Relaxed structures from a DFT study of these cases:
- solid Ti(C16H34N2O2)(OiPr)2 (C16H34N2O2 has SMILES CN(CCN(C)CC([O-])C(C)(C)C)CC([O-])C(C)(C)C); molecular crystal, 2 formula units per primitive cell
- gaseous Ti(C16H34N2O2)(OiPr)2 (C16H34N2O2 has SMILES CN(CCN(C)CC([O-])C(C)(C)C)CC([O-])C(C)(C)C); 2 formula units per primitive cell

They can include metastable forms, forms that only their symmetry keeps from distorting, and reference structures, such as a clean host or a free molecule. Many lattices were held, and may come from another functional.

The crystal (TiC22H48N2O4), relaxed in rev-vdW-DF2 with the lattice free:
{"group": "P-1", "cell": {"a": 8.793, "b": 9.647, "c": 16.704, "alpha": 92.76, "beta": 98.3, "gamma": 112.69}, "sites": [["C", "2i", 0.0116, 0.6799, 0.382], ["C", "2i", 0.0119, 0.4966, 0.7446], ["C", "2i", 0.0119, 0.3227, 0.5288], ["C", "2i", 0.0408, 0.4859, 0.6561], ["C", "2i", 0.068, 0.7654, 0.7531], ["C", "2i", 0.0957, 0.2441, 0.6621], ["C", "2i", 0.1292, 0.6525, 0.8747], ["C", "2i", 0.1458, 0.9899, 0.1608], ["C", "2i", 0.1975, 0.7693, 0.3791], ["C", "2i", 0.1984, 0.7772, 0.0933], ["C", "2i", 0.2128, 0.9192, 0.7676], ["C", "2i", 0.2334, 0.0101, 0.0245], ["C", "2i", 0.2536, 0.9494, 0.1069], ["C", "2i", 0.3253, 0.9387, 0.6416], ["C", "2i", 0.3354, 0.2144, 0.4394], ["C", "2i", 0.3573, 0.4686, 0.1257], ["C", "2i", 0.3619, 0.3388, 0.894], ["C", "2i", 0.3972, 0.4627, 0.3797], ["C", "2i", 0.4426, 0.0243, 0.1457], ["C", "2i", 0.4519, 0.3324, 0.3939], ["C", "2i", 0.4587, 0.4993, 0.8749], ["C", "2i", 0.484, 0.9742, 0.2291], ["H", "2i", 0.0047, 0.6308, 0.8907], ["H", "2i", 0.0109, 0.792, 0.4979], ["H", "2i", 0.0164, 0.954, 0.1275], ["H", "2i", 0.0224, 0.7332, 0.6873], ["H", "2i", 0.0379, 0.2309, 0.2194], ["H", "2i", 0.0404, 0.4696, 0.3825], ["H", "2i", 0.0481, 0.4155, 0.7782], ["H", "2i", 0.0599, 0.1299, 0.6305], ["H", "2i", 0.0682, 0.7231, 0.0599], ["H", "2i", 0.0759, 0.6384, 0.5076], ["H", "2i", 0.0794, 0.2317, 0.7259], ["H", "2i", 0.1048, 0.9495, 0.9904], ["H", "2i", 0.1209, 0.5271, 0.2524], ["H", "2i", 0.1395, 0.9344, 0.217], ["H", "2i", 0.1408, 0.3982, 0.5242], ["H", "2i", 0.1708, 0.0064, 0.7442], ["H", "2i", 0.1716, 0.5655, 0.8967], ["H", "2i", 0.1983, 0.1128, 0.1787], ["H", "2i", 0.2031, 0.7279, 0.1513], ["H", "2i", 0.204, 0.8543, 0.6102], ["H", "2i", 0.2083, 0.1612, 0.4025], ["H", "2i", 0.2201, 0.7628, 0.9052], ["H", "2i", 0.2204, 0.7792, 0.3161], ["H", "2i", 0.2297, 0.3103, 0.6625], ["H", "2i", 0.2304, 0.319, 0.8964], ["H", "2i", 0.24, 0.8848, 0.41], ["H", "2i", 0.2595, 0.9523, 0.8332], ["H", "2i", 0.2603, 0.1317, 0.033], ["H", "2i", 0.2713, 0.4192, 0.3419], ["H", "2i", 0.276, 0.715, 0.4099], ["H", "2i", 0.2789, 0.7464, 0.0573], ["H", "2i", 0.2922, 0.3522, 0.1397], ["H", "2i", 0.2948, 0.4822, 0.0661], ["H", "2i", 0.3212, 0.9955, 0.9871], ["H", "2i", 0.327, 0.2662, 0.498], ["H", "2i", 0.3289, 0.0538, 0.6353], ["H", "2i", 0.3473, 0.5474, 0.1728], ["H", "2i", 0.3618, 0.2563, 0.8459], ["H", "2i", 0.3815, 0.1251, 0.452], ["H", "2i", 0.3922, 0.9763, 0.267], ["H", "2i", 0.3927, 0.5192, 0.4377], ["H", "2i", 0.4186, 0.3176, 0.9529], ["H", "2i", 0.419, 0.6214, 0.57], ["H", "2i", 0.4238, 0.924, 0.613], ["H", "2i", 0.4531, 0.5822, 0.9218], ["H", "2i", 0.4835, 0.8589, 0.2242], ["H", "2i", 0.4841, 0.5465, 0.3473], ["H", "2i", 0.4922, 0.0123, 0.8985], ["N", "2i", 0.1227, 0.6488, 0.786], ["N", "2i", 0.3516, 0.9141, 0.728], ["O", "2i", 0.2097, 0.5758, 0.6544], ["O", "2i", 0.383, 0.5197, 0.7981], ["O", "2i", 0.4561, 0.2629, 0.3176], ["O", "2i", 0.4987, 0.8173, 0.8452], ["Ti", "2i", 0.379, 0.6847, 0.7469]]}

A free molecule (22 C, 48 H, 2 N, 4 O and 1 Ti atoms), relaxed in rev-vdW-DF2:
77
pbc="F F F"
H 1.631 -0.751 2.881
H 2.075 0.376 4.198
H 3.034 0.336 2.686
H 2.633 2.848 2.306
H 1.697 2.931 3.828
H 0.966 3.483 2.297
H 1.748 -4.156 0.206
H 2.56 -4.201 -1.388
H 0.789 -4.006 -1.291
H 3.317 -0.725 -0.044
H 4.09 -2.215 -0.663
H 3.277 -2.219 0.932
H 2.876 3.959 -3.809
H 1.507 4.391 -2.763
H 1.221 3.527 -4.3
H 2.823 0.274 -3.18
H 2.09 1.108 -4.575
H 3.701 1.605 -3.992
H 2.977 1.492 -0.894
H 3.977 2.679 -1.786
H 2.596 3.225 -0.81
H -3.567 -3.753 3.413
H -3.465 -3.807 1.641
H -4.461 -2.56 2.442
H -0.129 -2.342 2.527
H -0.947 -3.718 1.756
H -0.939 -3.585 3.527
H -1.528 -0.661 3.923
H -3.309 -0.744 3.876
H -2.384 -1.997 4.747
H 0.093 1.21 2.922
H 1.892 -1.803 -1.784
H 0.118 1.592 -3.313
H -3.301 -0.642 1.488
H -1.029 2.902 1.063
H -2.543 1.996 0.887
H -2.32 3.54 -0.018
H -0.784 -2.361 -2.102
H -1.167 -0.889 -3.014
H -2.458 -2.114 -2.721
H 0.481 3.063 -0.641
H -0.609 3.495 -2.002
H -1.61 -2.726 -0.006
H -3.34 -2.316 -0.263
H -1.75 1.228 -2.682
H -3.004 2.194 -1.876
H -3.405 0.31 -0.274
H -3.674 -0.202 -1.953
O 1.015 1.11 1.086
O 0.828 -1.66 -0.029
O 0.742 0.462 -1.703
O -1.268 -0.305 1.402
C 2.017 0.254 3.104
C 1.631 2.729 2.748
C 1.743 -3.736 -0.813
C 3.232 -1.821 -0.095
C 1.9 3.611 -3.434
C 2.708 1.251 -3.672
C 2.949 2.424 -1.477
C -3.518 -3.128 2.507
C -1.004 -3.004 2.593
C -2.385 -1.347 3.857
C 1.11 1.317 2.488
C 1.914 -2.22 -0.754
C 0.654 1.71 -2.338
C -2.343 -1.206 1.37
C 2.058 2.263 -2.717
C -2.305 -2.189 2.575
C -1.818 2.624 0.352
C -1.566 -1.615 -2.293
C -0.163 2.654 -1.433
C -2.343 -1.906 -0.004
C -2.24 1.406 -1.715
C -2.899 0.127 -1.231
N -1.214 1.864 -0.752
N -1.892 -0.938 -1.029
Ti 0.011 -0.003 0.006
